Relaxed structures from a DFT study of these cases:
- the reaction O-H* + Hf(OtBu)4 → O-Hf(OtBu)3* + tBuOH (Hf(OtBu)4 = tetrakis(tert-butoxo)hafnium) at a full inhibitor layer of bis(dimethylamino)dimethylsilane (bound by SiMe2(NMe2)2 + H* → SiC4H12N* + C2H7N; 2.1 per nm²), less one molecule per cell, on amorphous SiO2 with 4.1 OH per nm²
- tetrakis(tert-butoxo)hafnium adsorbed on a full inhibitor layer of bis(dimethylamino)dimethylsilane (bound by SiMe2(NMe2)2 + H* → SiC4H12N* + C2H7N; 2.1 per nm²), less one molecule per cell, on amorphous SiO2 with 4.1 OH per nm²
- the reaction O-[C4H12NSi]* + Hf(OtBu)4 → O-Hf(OtBu)3* + [C4H12NSi]OtBu (Hf(OtBu)4 = tetrakis(tert-butoxo)hafnium) at a full inhibitor layer of bis(dimethylamino)dimethylsilane (bound by SiMe2(NMe2)2 + H* → SiC4H12N* + C2H7N; 2.1 per nm²), less one molecule per cell, on amorphous SiO2 with 4.1 OH per nm²
- the reaction O-H* + Hf(OtBu)4 → O-Hf(OtBu)3* + tBuOH (Hf(OtBu)4 = tetrakis(tert-butoxo)hafnium) at a full inhibitor layer of bis(dimethylamino)dimethylsilane (bound by SiMe2(NMe2)2 + H* → SiC4H12N* + C2H7N; 2.1 per nm²) on amorphous SiO2 with 4.1 OH per nm²
- tetrakis(tert-butoxo)hafnium adsorbed on a full inhibitor layer of bis(dimethylamino)dimethylsilane (bound by SiMe2(NMe2)2 + H* → SiC4H12N* + C2H7N; 2.1 per nm²) on amorphous SiO2 with 4.1 OH per nm²
- the reaction O-[C4H12NSi]* + Hf(OtBu)4 → O-Hf(OtBu)3* + [C4H12NSi]OtBu (Hf(OtBu)4 = tetrakis(tert-butoxo)hafnium) at a full inhibitor layer of bis(dimethylamino)dimethylsilane (bound by SiMe2(NMe2)2 + H* → SiC4H12N* + C2H7N; 2.1 per nm²) on amorphous SiO2 with 4.1 OH per nm²

They can include metastable forms and reference structures, such as a clean host or a free molecule. Learned potentials proposed many of the starting structures, and made any amorphous part.

A slab (C24H70HfN2O64Si31), relaxed in r2SCAN+rVV10 with the first 34 atoms held:
192
Lattice="12.0481 0 0 -0.1842 12.0409 0 0 0 32.5" pbc="T T F"
H 6.495 8.504 6
H 1.397 2.37 6.221
H 5.891 4.253 6.189
H 11.44 11.547 6.236
O 0.269 11.591 6.618
O 0.771 2.226 6.933
O 8.161 3.645 7.092
H 10.633 4.226 7.212
Si 6.606 3.958 7.436
Si 6.571 8.685 7.449
Si 0.771 0.764 7.654
O 7.192 10.182 7.744
H 2.94 4.14 7.884
Si 9.444 3.98 8.027
O 5.941 2.668 8.148
O 7.549 7.546 8.092
O 5.076 8.57 8.086
O 2.237 0.405 8.21
O 6.488 5.182 8.481
O 9.145 0.083 8.704
O 11.695 0.874 8.784
O 9.067 5.368 8.81
O 3.884 10.753 8.875
O 9.703 2.679 8.951
Si 7.654 6.183 8.968
Si 7.948 10.878 9.001
Si 3.326 0.06 9.347
Si 10.2 1.178 9.301
Si 4.285 9.267 9.312
O 8.806 9.659 9.647
O 2.968 8.441 9.835
O 6.863 11.426 10.101
O 5.329 9.28 10.562
O 2.308 11.819 10.685
Si 3.016 4.293 9.332
O 2.998 5.888 9.474
O 4.476 1.163 9.664
Si 5.37 2.514 9.664
O 4.387 3.744 9.994
O 1.803 3.584 10.144
O 7.322 6.463 10.519
Si 2.827 7.024 10.579
O 6.581 2.634 10.757
O 10.353 1.078 10.906
Si 9.173 9.504 11.231
O 1.374 6.791 11.277
O 10.618 10.113 11.53
O 11.769 3.217 11.603
O 4.114 7.029 11.584
Si 1.336 3.308 11.674
O 9.017 7.983 11.739
Si 7.074 11.498 11.701
O 9.102 3.14 11.871
Si 4.967 8.39 11.91
O 7.974 0.853 12.023
Si 10.512 2.278 11.983
Si 7.626 2.421 11.979
Si 7.68 7.088 11.959
Si 2.012 0.305 12.135
O 8.102 10.336 12.111
O 2.036 1.939 12.22
O 0.303 11.898 12.351
O 6.401 7.94 12.512
O 1.734 4.595 12.615
O 5.801 11.401 12.689
Si 1.156 6.121 12.751
Si 11.402 10.688 12.824
O 3.988 9.255 12.852
O 8.001 5.943 13.032
O 0.283 9.43 13.243
O 2.742 11.616 13.255
O 7.061 2.786 13.448
O 11.734 6.046 13.444
O 10.766 1.792 13.491
H 5.035 5.469 13.649
H 9.371 3.823 13.664
O 1.909 7.226 13.692
Si 3.368 10.282 13.94
O 10.4 11.276 13.972
Si 1.114 8.533 14.297
Si 5.918 11.359 14.343
O 9.293 4.206 14.548
Si 8.565 5.661 14.525
H 8.016 10.533 14.466
H 5.022 3.977 14.575
C 4.793 5.043 14.627
Si 10.304 0.733 14.659
O 8.698 1.026 14.79
Si 7.339 1.909 14.819
H 1.653 3.738 14.845
H 3.718 5.148 14.773
O 7.127 10.408 14.812
O 6.15 0.818 14.914
O 9.699 6.749 14.935
O 2.272 9.508 14.859
O 4.563 10.713 14.915
Si 11.296 6.516 14.978
H 5.936 8.185 15.023
O 0.005 7.935 15.312
O 7.381 5.65 15.607
H 2.582 6.684 15.83
C 1.579 3.476 15.903
Si 5.757 5.923 15.947
C 5.507 7.754 15.929
H 0.821 2.689 15.983
H 7.34 3.797 16.011
H 4.445 8.002 15.958
H 2.602 0.114 16.146
O 11.007 0.898 16.068
O 7.176 2.848 16.11
O 11.715 5.477 16.126
H 9.493 8.963 16.111
H 2.538 3.058 16.202
H 4.662 3.438 16.804
C 2.258 6.417 16.832
H 5.988 8.263 16.765
H 7.97 9.589 16.754
Si 1.079 4.977 16.866
C 8.821 8.947 16.97
H 3.952 11.928 17.007
C 3.12 0.271 17.094
H 8.818 4.27 17.145
H 8.468 7.922 17.104
H 10.181 2.637 17.203
H 1.6 9.852 17.176
H 3.173 1.345 17.279
H 1.798 7.302 17.277
H 3.154 6.181 17.41
N 5.433 5.264 17.496
C 4.782 3.992 17.732
H 11.356 8.364 17.735
O 10.122 10.699 17.888
H 3.168 9.715 17.985
Hf 11.191 0.328 18.135
O 10.284 2.394 18.135
H 10.026 5.079 18.141
C 2.156 10.12 18.073
O 1.03 0.066 18.199
H 7.613 2.128 18.217
H 3.791 4.133 18.186
C 9.109 4.488 18.168
C 9.55 9.44 18.205
C 2.184 11.637 18.231
H 1.347 2.558 18.299
H 5.374 3.365 18.409
N 0.838 4.589 18.528
H 6.233 6.907 18.54
H 8.312 5.076 18.623
C 10.671 8.474 18.578
C 5.652 6.003 18.721
H 10.259 7.492 18.824
H 1.667 9.661 18.936
C 9.337 3.212 18.951
C 1.256 3.313 19.078
H 0.507 6.584 19.126
H 7.779 10.324 19.056
C 8.091 2.371 19.164
H 4.703 6.3 19.194
H 11.233 8.842 19.437
C 8.56 9.619 19.351
H 6.199 5.393 19.453
C 0.931 5.657 19.511
H 2.233 3.391 19.581
H 8.09 8.665 19.603
H 3.875 11.703 19.571
C 2.829 12.019 19.56
H 2.981 1.06 19.702
H 8.359 1.455 19.695
H 0.543 2.94 19.818
H 7.377 2.924 19.779
H 1.973 5.854 19.81
O 10.897 0.488 20.076
H 10.885 4.141 20.107
H 9.054 10.009 20.239
C 9.998 3.536 20.271
H 0.38 5.397 20.422
H 2.319 11.541 20.397
H 10.261 2.625 20.796
H 0.37 10.681 20.802
H 9.294 4.109 20.878
H 10.819 10.049 21.213
C 11.198 0.159 21.42
H 1.097 1.096 21.353
C 11.577 10.78 21.49
H 8.969 11.625 21.829
C 0.198 1.131 21.969
H 11.874 2.155 21.977
C 9.915 0.243 22.249
H 9.519 1.259 22.257
H -0.126 10.546 22.499
H 0.468 0.861 22.992
H 9.918 11.983 23.282

A slab (C20H60HfN2O63Si31), relaxed in r2SCAN+rVV10 with the first 34 atoms held:
177
Lattice="12.0481 0 0 -0.1842 12.0409 0 0 0 32.5" pbc="T T F"
H 6.495 8.504 6
H 1.397 2.37 6.221
H 5.891 4.253 6.189
H 11.44 11.547 6.236
O 0.269 11.591 6.618
O 0.771 2.226 6.933
O 8.161 3.645 7.092
H 10.633 4.226 7.212
Si 6.606 3.958 7.436
Si 6.571 8.685 7.449
Si 0.771 0.764 7.654
O 7.192 10.182 7.744
H 2.94 4.14 7.884
Si 9.444 3.98 8.027
O 5.941 2.668 8.148
O 7.549 7.546 8.092
O 5.076 8.57 8.086
O 2.237 0.405 8.21
O 6.488 5.182 8.481
O 9.145 0.083 8.704
O 11.695 0.874 8.784
O 9.067 5.368 8.81
O 3.884 10.753 8.875
O 9.703 2.679 8.951
Si 7.654 6.183 8.968
Si 7.948 10.878 9.001
Si 3.326 0.06 9.347
Si 10.2 1.178 9.301
Si 4.285 9.267 9.312
O 8.806 9.659 9.647
O 2.968 8.441 9.835
O 6.863 11.426 10.101
O 5.329 9.28 10.562
O 2.308 11.819 10.685
Si 3.021 4.299 9.333
O 3.007 5.893 9.484
O 4.474 1.164 9.664
Si 5.37 2.514 9.665
O 4.392 3.748 9.992
O 1.811 3.591 10.149
O 7.334 6.45 10.53
Si 2.834 7.028 10.589
O 6.573 2.63 10.765
O 10.358 1.084 10.901
Si 9.186 9.489 11.22
O 1.389 6.792 11.3
O 10.658 10.055 11.472
O 11.764 3.255 11.577
O 4.118 7.044 11.597
Si 1.334 3.32 11.675
O 9.019 7.978 11.743
Si 7.091 11.501 11.702
O 9.093 3.159 11.845
Si 10.509 2.313 11.944
Si 4.973 8.402 11.921
O 7.986 0.859 12.018
Si 7.625 2.426 11.982
Si 7.683 7.083 11.973
Si 2.011 0.304 12.134
O 8.135 10.346 12.108
O 2.007 1.937 12.219
O 0.31 11.866 12.34
O 6.409 7.953 12.513
O 1.742 4.59 12.633
O 5.832 11.395 12.707
Si 1.179 6.123 12.777
Si 11.413 10.643 12.775
O 4.009 9.273 12.877
O 8.003 5.974 13.084
O 0.28 9.402 13.261
O 2.746 11.628 13.257
O 10.776 1.797 13.436
O 7.081 2.788 13.458
O 11.76 6.057 13.471
H 9.366 3.862 13.648
H 5.073 5.489 13.72
O 1.938 7.228 13.717
O 10.339 11.24 13.849
Si 3.376 10.303 13.956
Si 1.134 8.53 14.323
H 7.95 10.377 14.315
Si 5.933 11.368 14.365
Si 10.29 0.694 14.526
O 9.309 4.218 14.543
H 5.091 3.973 14.61
Si 8.596 5.68 14.57
C 4.853 5.034 14.69
O 8.729 1.043 14.786
Si 7.363 1.926 14.839
O 7.143 10.416 14.839
O 6.182 0.827 14.931
H 3.78 5.129 14.858
O 2.276 9.53 14.873
O 4.555 10.763 14.94
H 1.86 3.656 14.97
Si 11.337 6.508 15.016
O 9.743 6.76 14.973
H 6.033 8.195 15.158
O 0.046 7.929 15.357
O 7.453 5.676 15.689
O 11.121 0.758 15.88
H 2.598 6.647 15.907
H 4.462 7.942 15.931
H 0.777 2.695 15.962
C 1.614 3.4 16.003
Si 5.822 5.898 16.017
C 5.531 7.727 16.006
O 7.19 2.837 16.143
O 11.767 5.451 16.138
H 7.569 3.724 16.164
H 9.443 8.935 16.32
H 2.474 2.885 16.429
H 3.376 0.237 16.83
H 4.608 3.462 16.849
Si 1.096 4.923 16.926
C 2.288 6.355 16.908
H 5.9 8.231 16.9
H 7.974 9.671 16.972
C 8.786 8.979 17.189
H 9.486 3.313 17.273
H 8.371 7.98 17.342
H 2.294 9.937 17.296
H 1.833 7.231 17.377
H 3.192 6.107 17.469
N 5.505 5.221 17.556
Hf 11.334 0.236 17.787
C 4.85 3.953 17.79
C 3.489 0.364 17.908
H 11.35 8.341 17.895
H 8.112 1.21 17.986
H 3.414 1.426 18.146
O 10.176 10.677 18.09
O 1.145 0.008 18.184
H 4.488 0.021 18.187
C 9.434 3.624 18.318
H 5.495 3.268 18.354
H 3.92 4.088 18.362
C 9.568 9.434 18.408
C 2.365 10.124 18.368
H 1.377 2.525 18.477
H 8.529 4.22 18.46
H 10.311 4.241 18.521
N 0.784 4.54 18.568
H 6.441 6.799 18.583
C 10.668 8.438 18.743
H 3.328 9.746 18.718
C 2.232 11.617 18.653
C 5.897 5.876 18.786
O 10.572 1.612 18.886
H 1.57 9.573 18.876
C 8.186 1.543 19.024
H 0.311 6.533 19.033
H 10.239 7.457 18.958
C 9.433 2.397 19.225
C 1.213 3.314 19.207
H 7.282 2.109 19.255
H 7.851 10.348 19.343
H 6.55 5.229 19.388
H 5.023 6.127 19.405
C 0.583 5.604 19.53
H 11.236 8.768 19.616
C 8.642 9.642 19.601
H 8.23 0.668 19.676
H 2.151 3.46 19.767
H 0.457 2.951 19.909
H 8.181 8.697 19.894
H 1.489 5.791 20.127
H 11.822 5.354 20.229
C 2.302 11.889 20.152
H 2.344 0.911 20.351
H 9.198 10.036 20.454
H 3.27 11.587 20.554
C 9.555 2.808 20.689
H 1.521 11.331 20.673
H 10.46 3.396 20.845
H 8.696 3.411 20.989
H 9.6 1.924 21.328

A slab (C24H70HfN2O64Si31), relaxed in r2SCAN+rVV10 with the first 34 atoms held:
192
Lattice="12.0481 0 0 -0.1842 12.0409 0 0 0 32.5" pbc="T T F"
H 6.495 8.504 6
H 1.397 2.37 6.221
H 5.891 4.253 6.189
H 11.44 11.547 6.236
O 0.269 11.591 6.618
O 0.771 2.226 6.933
O 8.161 3.645 7.092
H 10.633 4.226 7.212
Si 6.606 3.958 7.436
Si 6.571 8.685 7.449
Si 0.771 0.764 7.654
O 7.192 10.182 7.744
H 2.94 4.14 7.884
Si 9.444 3.98 8.027
O 5.941 2.668 8.148
O 7.549 7.546 8.092
O 5.076 8.57 8.086
O 2.237 0.405 8.21
O 6.488 5.182 8.481
O 9.145 0.083 8.704
O 11.695 0.874 8.784
O 9.067 5.368 8.81
O 3.884 10.753 8.875
O 9.703 2.679 8.951
Si 7.654 6.183 8.968
Si 7.948 10.878 9.001
Si 3.326 0.06 9.347
Si 10.2 1.178 9.301
Si 4.285 9.267 9.312
O 8.806 9.659 9.647
O 2.968 8.441 9.835
O 6.863 11.426 10.101
O 5.329 9.28 10.562
O 2.308 11.819 10.685
Si 3.003 4.319 9.342
O 2.963 5.907 9.546
O 4.47 1.171 9.664
Si 5.365 2.523 9.675
O 4.378 3.757 9.984
O 1.787 3.622 10.162
O 7.313 6.467 10.516
Si 2.808 7.054 10.647
O 6.524 2.638 10.832
O 10.379 1.087 10.895
Si 9.207 9.471 11.205
O 1.389 6.826 11.424
O 10.708 10 11.374
O 11.735 3.299 11.595
O 4.102 7.078 11.645
Si 1.305 3.356 11.686
O 9.02 7.964 11.74
Si 7.129 11.503 11.702
O 9.081 3.172 11.753
Si 10.48 2.338 11.92
Si 4.98 8.43 11.933
O 8.016 0.867 11.99
Si 7.646 2.435 12
Si 7.671 7.081 11.962
Si 2.027 0.352 12.116
O 8.195 10.363 12.103
O 2.004 1.979 12.21
O 0.322 11.911 12.276
O 6.422 7.981 12.506
Si 11.527 10.593 12.627
O 1.687 4.599 12.685
O 5.9 11.394 12.746
Si 1.169 6.135 12.905
O 4.032 9.341 12.869
O 7.94 5.921 13.034
O 0.533 9.413 12.969
O 2.78 11.718 13.249
O 10.779 1.77 13.396
O 7.236 2.724 13.541
O 11.781 6.064 13.686
H 4.756 5.135 13.783
O 1.963 7.22 13.847
O 10.463 11.104 13.761
H 4.85 3.379 13.933
Si 3.406 10.386 13.937
H 10.381 4.388 14.016
Si 1.186 8.617 14.222
Si 10.418 0.561 14.405
H 3.362 4.221 14.374
C 4.452 4.288 14.402
H 7.941 10.223 14.375
Si 5.997 11.326 14.402
O 9.552 4.338 14.504
Si 8.645 5.695 14.482
H 4.631 7.159 14.739
O 8.871 0.817 14.782
O 9.609 6.98 14.764
O 2.286 9.624 14.829
Si 7.579 1.816 14.875
O 7.113 10.256 14.864
O 6.359 0.76 15.014
O 4.568 10.825 14.951
Si 11.204 6.819 15.095
H 6.164 7.954 15.138
O -0.077 8.27 15.154
C 5.371 7.315 15.528
H 1.606 4.134 15.609
O 7.534 5.442 15.616
O 11.423 0.666 15.673
H 11.986 3.636 15.835
N 4.927 4.431 15.768
H 1.232 2.451 15.988
H 9.298 9.208 16.013
H 7.738 3.68 16.059
H 4.994 2.354 16.189
O 7.652 2.721 16.194
C 0.953 3.483 16.195
Si 5.978 5.699 16.215
H 11.337 11.907 16.199
H 4.872 7.875 16.322
O 11.446 6.118 16.489
H 3.483 3.159 16.612
C 4.57 3.283 16.583
H 0.781 10.156 16.643
H 9.175 10.788 16.809
H 10.27 2.903 16.899
H 2.775 8.381 16.887
C 9.596 9.782 16.89
H 10.685 9.829 16.908
H 7.274 8.403 17.226
H 1.916 6.273 17.344
H 1.893 11.191 17.535
H 4.918 3.402 17.608
C 1.082 10.472 17.639
H 1.51 1.216 17.672
H 9.162 4.922 17.85
H 11.341 1.906 17.903
C 10.438 2.517 17.903
C 2.89 8.766 17.899
H 3.611 9.585 17.864
Si 1.093 4.019 17.973
H 3.178 5.236 17.974
H 7.117 9.961 18.034
H 9.595 1.869 18.148
C 2.139 5.544 18.122
C 6.184 5.707 18.061
C 7.576 8.972 18.105
H 0.238 10.954 18.138
O 9.655 7.782 18.211
C 9.092 9.094 18.154
H 7.055 6.306 18.329
O 0.576 8.243 18.306
C 1.551 9.261 18.44
H 6.341 4.705 18.46
Hf 11.329 6.848 18.478
H 3.295 7.975 18.53
O 11.654 4.533 18.617
H 5.311 6.137 18.557
H 2.96 1.097 18.678
C 1.908 1.422 18.663
C 9.274 4.493 18.85
C 10.52 3.633 18.924
N 1.782 2.818 18.978
H 8.393 3.88 19.039
H 7.201 8.476 19.002
H 2.082 6.047 19.09
H 1.363 0.792 19.382
C 9.515 9.871 19.397
H 9.133 10.895 19.363
H 10.604 9.905 19.47
H 9.287 5.292 19.596
C 1.704 9.632 19.909
H 2.461 10.411 20.027
H 11.603 2.407 20.332
C 2.286 3.146 20.295
C 10.731 3.062 20.315
H 9.124 9.385 20.292
H 0.76 9.999 20.314
H 3.361 2.93 20.374
O 11.332 6.726 20.432
H 2.133 4.201 20.523
H 2.012 8.758 20.486
H 9.856 2.48 20.611
H 10.878 3.862 21.036
H 1.776 2.564 21.076
C 11.233 6.781 21.836
H 9.081 6.916 21.779
H 10.694 8.878 21.841
H 9.678 5.262 21.965
H 0.189 4.872 22.121
H 1.26 6.278 22.131
H 0.374 8.575 22.064
C 9.844 6.299 22.258
C 11.424 8.221 22.314
C 0.282 5.908 22.446
H 9.72 6.371 23.34
H 11.298 8.283 23.397
H 0.241 5.932 23.537

A slab (C16H49HfNO63Si30), relaxed in r2SCAN+rVV10 with the first 34 atoms held:
160
Lattice="12.0481 0 0 -0.1842 12.0409 0 0 0 32.5" pbc="T T F"
H 6.495 8.504 6
H 1.397 2.37 6.221
H 5.891 4.253 6.189
H 11.44 11.547 6.236
O 0.269 11.591 6.618
O 0.771 2.226 6.933
O 8.161 3.645 7.092
H 10.633 4.226 7.212
Si 6.606 3.958 7.436
Si 6.571 8.685 7.449
Si 0.771 0.764 7.654
O 7.192 10.182 7.744
H 2.94 4.14 7.884
Si 9.444 3.98 8.027
O 5.941 2.668 8.148
O 7.549 7.546 8.092
O 5.076 8.57 8.086
O 2.237 0.405 8.21
O 6.488 5.182 8.481
O 9.145 0.083 8.704
O 11.695 0.874 8.784
O 9.067 5.368 8.81
O 3.884 10.753 8.875
O 9.703 2.679 8.951
Si 7.654 6.183 8.968
Si 7.948 10.878 9.001
Si 3.326 0.06 9.347
Si 10.2 1.178 9.301
Si 4.285 9.267 9.312
O 8.806 9.659 9.647
O 2.968 8.441 9.835
O 6.863 11.426 10.101
O 5.329 9.28 10.562
O 2.308 11.819 10.685
Si 3.02 4.301 9.335
O 3.005 5.894 9.496
O 4.475 1.164 9.664
Si 5.371 2.515 9.669
O 4.392 3.749 9.991
O 1.812 3.589 10.15
O 7.3 6.468 10.515
Si 2.84 7.032 10.6
O 6.56 2.631 10.789
O 10.353 1.077 10.898
Si 9.186 9.471 11.218
O 1.407 6.805 11.33
O 10.668 10.011 11.471
O 11.754 3.255 11.558
O 4.124 7.052 11.608
Si 1.324 3.318 11.674
O 8.997 7.962 11.741
Si 7.098 11.495 11.706
O 9.087 3.155 11.845
Si 10.505 2.312 11.93
Si 4.963 8.42 11.928
O 7.99 0.855 12.011
Si 7.62 2.419 12.001
Si 7.644 7.089 11.962
Si 2.008 0.301 12.132
O 8.153 10.346 12.11
O 1.992 1.933 12.217
O 0.307 11.851 12.31
O 6.403 7.991 12.52
O 1.72 4.58 12.639
O 5.856 11.38 12.732
Si 1.182 6.117 12.796
Si 11.455 10.598 12.752
O 3.99 9.289 12.875
O 7.901 5.941 13.045
O 0.363 9.377 13.202
O 2.73 11.631 13.27
O 10.792 1.775 13.412
O 11.735 6.091 13.424
O 7.11 2.751 13.498
H 9.378 3.927 13.569
O 1.951 7.181 13.775
O 10.404 11.182 13.864
Si 3.366 10.309 13.974
H 4.461 5.511 14.163
H 4.459 3.746 14.27
Si 1.157 8.511 14.322
H 7.877 10.211 14.25
Si 5.951 11.337 14.392
Si 10.329 0.652 14.476
O 9.347 4.281 14.467
Si 8.555 5.7 14.512
O 8.773 0.954 14.765
C 4.182 4.669 14.799
O 9.651 6.869 14.818
Si 7.428 1.876 14.866
H 3.091 4.673 14.907
Si 11.246 6.566 14.935
O 2.279 9.522 14.896
O 7.146 10.358 14.86
O 4.551 10.769 14.95
O 6.24 0.786 14.983
H 4.893 7.517 14.97
O 0.001 7.962 15.311
O 7.46 5.607 15.671
H 6.273 8.285 15.75
O 11.246 0.841 15.795
C 5.449 7.588 15.908
H 7.672 3.705 16.098
N 4.822 4.746 16.099
O 11.576 5.526 16.1
O 7.391 2.784 16.182
H 9.273 8.963 16.379
H 11.25 0.146 16.457
H 4.712 2.667 16.468
Si 6.013 5.911 16.467
H 4.77 8.031 16.641
C 4.451 3.623 16.937
H 3.366 3.624 17.115
H 11.529 9.52 17.284
C 8.849 9.086 17.377
H 7.976 8.438 17.455
H 8.515 10.119 17.49
H 3.103 6.368 17.722
H 9.393 1.897 17.753
H 11.862 2.29 17.939
H 4.958 3.668 17.9
Hf 11.241 5.734 18.051
H 2.25 7.875 18.116
O 10.28 7.376 18.242
C 6.482 5.782 18.259
C 11.108 9.628 18.286
C 9.883 8.728 18.437
H 6.975 4.827 18.46
H 7.204 6.564 18.507
C 2.837 7.052 18.532
H 10.829 10.673 18.453
O 10.224 4.227 18.695
C 9.285 2.036 18.829
H 5.628 5.877 18.93
C 11.755 2.407 19.02
H 8.297 2.459 19.014
O 0.85 5.83 18.986
H 3.757 7.466 18.951
H 11.875 9.366 19.016
H 9.346 1.063 19.323
C 10.373 2.967 19.349
H 3.054 4.434 19.346
H 0.488 3.08 19.382
H 11.905 1.431 19.49
C 2.033 6.32 19.599
C 9.298 8.845 19.839
H 8.444 8.174 19.949
H 8.965 9.866 20.036
C 2.804 5.127 20.15
H 1.056 8.101 20.335
H 3.729 5.453 20.63
H 10.049 8.573 20.585
C 1.632 7.263 20.729
C 10.224 3.201 20.848
H 2.2 4.599 20.891
H 9.248 3.64 21.063
H 10.998 3.888 21.199
H 2.514 7.657 21.236
H 10.316 2.265 21.403
H 1.018 6.734 21.461

A molecule (C8H21NOSi), relaxed in r2SCAN+rVV10:
32
C8H21NOSi
Si 0.614 0.361 -1.007
C -0.125 -0.483 -2.499
H -0.789 -1.313 -2.259
H -0.711 0.246 -3.064
H 0.66 -0.86 -3.16
C 1.645 1.813 -1.547
H 1.027 2.515 -2.11
H 2.472 1.498 -2.186
H 2.059 2.362 -0.699
C 2.528 -0.37 0.855
N 1.591 -0.782 -0.169
C 1.417 -2.215 -0.208
H 3.528 -0.779 0.662
H 2.609 0.716 0.894
H 2.221 -0.715 1.854
H 2.378 -2.721 -0.37
H 0.749 -2.505 -1.019
H 1 -2.608 0.733
C -0.799 0.181 2.137
C -1.509 0.542 0.836
C -2.524 1.652 1.073
C -2.196 -0.688 0.25
O -0.553 1.078 -0.087
H -1.518 -0.143 2.892
H -0.086 -0.628 1.971
H -0.257 1.047 2.521
H -2.022 2.538 1.464
H -3.286 1.336 1.787
H -3.012 1.921 0.135
H -2.661 -0.448 -0.707
H -2.971 -1.048 0.93
H -1.48 -1.499 0.099
